Relaxed crystal structures

PtGa26As27 (F-43m), relaxed in r2SCAN:
{"group": "F-43m", "cell": {"a": 16.999}, "sites": [["Pt", "4a", 0, 0, 0], ["Ga", "16e", 0.3333, 0.3333, 0.3333], ["Ga", "16e", 0.6667, 0.6667, 0.6667], ["Ga", "24f", 0.3332, 0, 0], ["Ga", "48h", 0.1663, 0.1663, 0.9999], ["As", "4c", 0.25, 0.25, 0.25], ["As", "16e", 0.5833, 0.5833, 0.5833], ["As", "16e", 0.9179, 0.9179, 0.9179], ["As", "24g", 0.5836, 0.25, 0.25], ["As", "48h", 0.0833, 0.0833, 0.2498]]}

NbGa26As27 (F-43m), relaxed in r2SCAN:
{"group": "F-43m", "cell": {"a": 17.04}, "sites": [["Nb", "4a", 0, 0, 0], ["Ga", "16e", 0.3333, 0.3333, 0.3333], ["Ga", "16e", 0.6665, 0.6665, 0.6665], ["Ga", "24f", 0.3332, 0, 0], ["Ga", "48h", 0.1675, 0.1675, 0.0001], ["As", "4c", 0.25, 0.25, 0.25], ["As", "16e", 0.5832, 0.5832, 0.5832], ["As", "16e", 0.9142, 0.9142, 0.9142], ["As", "24g", 0.5836, 0.25, 0.25], ["As", "48h", 0.0834, 0.0834, 0.2501]]}

HfGa26As27 (F-43m), relaxed in r2SCAN:
{"group": "F-43m", "cell": {"a": 17.062}, "sites": [["Hf", "4a", 0, 0, 0], ["Ga", "16e", 0.3333, 0.3333, 0.3333], ["Ga", "16e", 0.6665, 0.6665, 0.6665], ["Ga", "24f", 0.3333, 0, 0], ["Ga", "48h", 0.1679, 0.1679, 0.0003], ["As", "4c", 0.25, 0.25, 0.25], ["As", "16e", 0.5832, 0.5832, 0.5832], ["As", "16e", 0.9131, 0.9131, 0.9131], ["As", "24g", 0.5836, 0.25, 0.25], ["As", "48h", 0.0834, 0.0834, 0.2502]]}

AuGa26As27 (F-43m), relaxed in r2SCAN:
{"group": "F-43m", "cell": {"a": 17.018}, "sites": [["Au", "4a", 0, 0, 0], ["Ga", "16e", 0.3334, 0.3334, 0.3334], ["Ga", "16e", 0.6667, 0.6667, 0.6667], ["Ga", "24f", 0.3331, 0, 0], ["Ga", "48h", 0.1666, 0.1666, 0.9996], ["As", "4c", 0.25, 0.25, 0.25], ["As", "16e", 0.5833, 0.5833, 0.5833], ["As", "16e", 0.9152, 0.9152, 0.9152], ["As", "24g", 0.5835, 0.25, 0.25], ["As", "48h", 0.0833, 0.0833, 0.2497]]}

ReGa26As27 (F-43m), relaxed in r2SCAN:
{"group": "F-43m", "cell": {"a": 16.997}, "sites": [["Re", "4a", 0, 0, 0], ["Ga", "16e", 0.3333, 0.3333, 0.3333], ["Ga", "16e", 0.6665, 0.6665, 0.6665], ["Ga", "24f", 0.3333, 0, 0], ["Ga", "48h", 0.1667, 0.1667, 0.0005], ["As", "4c", 0.25, 0.25, 0.25], ["As", "16e", 0.5833, 0.5833, 0.5833], ["As", "16e", 0.9186, 0.9186, 0.9186], ["As", "24g", 0.5835, 0.25, 0.25], ["As", "48h", 0.0834, 0.0834, 0.2502]]}

MoGa26As27 (F-43m), relaxed in r2SCAN:
{"group": "F-43m", "cell": {"a": 17.014}, "sites": [["Mo", "4a", 0, 0, 0], ["Ga", "16e", 0.3333, 0.3333, 0.3333], ["Ga", "16e", 0.6665, 0.6665, 0.6665], ["Ga", "24f", 0.3333, 0, 0], ["Ga", "48h", 0.167, 0.167, 0.0003], ["As", "4c", 0.25, 0.25, 0.25], ["As", "16e", 0.5833, 0.5833, 0.5833], ["As", "16e", 0.9168, 0.9168, 0.9168], ["As", "24g", 0.5836, 0.25, 0.25], ["As", "48h", 0.0834, 0.0834, 0.2502]]}

PdGa26As27 (F-43m), relaxed in r2SCAN:
{"group": "F-43m", "cell": {"a": 16.998}, "sites": [["Pd", "4a", 0, 0, 0], ["Ga", "16e", 0.3333, 0.3333, 0.3333], ["Ga", "16e", 0.6666, 0.6666, 0.6666], ["Ga", "24f", 0.3332, 0, 0], ["Ga", "48h", 0.1662, 0.1662, 0.9998], ["As", "4c", 0.25, 0.25, 0.25], ["As", "16e", 0.5833, 0.5833, 0.5833], ["As", "16e", 0.9174, 0.9174, 0.9174], ["As", "24g", 0.5836, 0.25, 0.25], ["As", "48h", 0.0833, 0.0833, 0.2498]]}

ReGa26As27 (F-43m), relaxed in r2SCANh:
{"group": "F-43m", "cell": {"a": 16.96}, "sites": [["Re", "4a", 0, 0, 0], ["Ga", "16e", 0.3333, 0.3333, 0.3333], ["Ga", "16e", 0.6666, 0.6666, 0.6666], ["Ga", "24f", 0.3333, 0, 0], ["Ga", "48h", 0.1667, 0.1667, 0.0004], ["As", "4c", 0.25, 0.25, 0.25], ["As", "16e", 0.5833, 0.5833, 0.5833], ["As", "16e", 0.9184, 0.9184, 0.9184], ["As", "24g", 0.5835, 0.25, 0.25], ["As", "48h", 0.0834, 0.0834, 0.2502]]}
